Trigonal InTlCl6 from first principles

This crystal was built from InRhF6 (R-3; itself a constructed crystal) by replacing Rh by Tl, then replacing F by Cl.

VASP relaxed the cell in r2SCAN, with PBE PAW potentials (Cl, In_d, Tl_d), a 520 eV cutoff, Gaussian smearing of 0.1 eV. That geometry also served for the hybrid HSE06 (VASP). A copy was also relaxed with PBEsol (Quantum ESPRESSO).

Computing times, on virtual CPUs of a shared Intel Xeon server
Method | k-points | One run
r2SCAN (VASP) | 5×5×5 | not given
r2SCAN (GPAW) | 5×5×5 | 3.7 min on 6 CPUs
PBEsol (Quantum ESPRESSO) | 5×5×5 | not given
r2SCAN+rVV10 (VASP) | 5×5×5 | not given
HSE06 (VASP) | 6×6×6 | not given
DD-r2SCANH (VASP) | 3×3×3 | not given
One run is the wall time to compute the 8-atom cell from scratch, at fixed geometry with those k-points, plus any analysis of its bands, orbitals and charges, which differs between methods. HSE06 (VASP) takes its exact exchange from every second k-point along each axis. One run of DD-r2SCANH (VASP) leaves out the run for its permittivity.

Spin-orbit coupling is left out of the properties listed below, though the crystal holds Tl.

Band gap (eV): r2SCAN gives 1.74, HSE06 gives 2.47, PBEsol gives 1.34
Formation energy (eV/atom): r2SCAN gives −1.051, PBEsol gives −0.896
Volume per atom (Å³): r2SCAN gives 25.57, PBEsol gives 25.07
Bulk modulus (GPa): r2SCAN gives 28, PBEsol gives 25
Harmonic-mean electron mass (m_e): r2SCAN gives 0.472
Shear modulus (GPa): r2SCAN gives 16, PBEsol gives 15

In r2SCAN the gap is direct; the valence edge is mainly Cl p; the conduction edge is mainly Cl p and Tl s. SOGGA11 in the program VASP disagrees on the volume per atom, giving 30.68 Å³. The machine-learned potential SevenNet-0 disagrees on the volume per atom, giving 28.67 Å³.

At 0 K, SOGGA11 in the program VASP finds no imaginary vibration at the zone centre.

{"space_group": "R-3 (No. 148, hexagonal axes)", "abc_angstrom": [6.361, 6.361, 17.515], "angles": [90, 90, 120], "sites": [["Cl", "18f", 0.334, 0.0073, 0.2514], ["Tl", "3b", 0, 0, 0.5], ["In", "3a", 0, 0, 0]]}

Tl has 6 Cl at 2.62 Å; In has 6 Cl at 2.54 Å.